Relaxed structures from a DFT study of gaseous HCO; name: formyl radical

They can include metastable forms and fragments. An ion may have rearranged or come apart. Learned potentials proposed many of the starting structures.

The neutral form of C(O)H (1 C, 1 H and 1 O atoms, doublet), relaxed in ωB97X-D3(BJ):
3
pbc="F F F"
C 0.221 -0.221 0.174
O -0.818 -0.609 -0.206
H 0.597 0.829 0.032

The cation of C(O)H (1 C, 1 H and 1 O atoms, charge +1, singlet), relaxed in ωB97X-D3(BJ):
3
pbc="F F F"
C 0.001 0.001 0
O -0.738 -0.816 -0.009
H 0.738 0.815 0.009

The anion of C(O)H (1 C, 1 H and 1 O atoms, charge -1, singlet), relaxed in ωB97X-D3(BJ):
3
pbc="F F F"
C 0.338 -0.275 0.179
O -0.781 -0.651 -0.173
H 0.444 0.926 -0.006
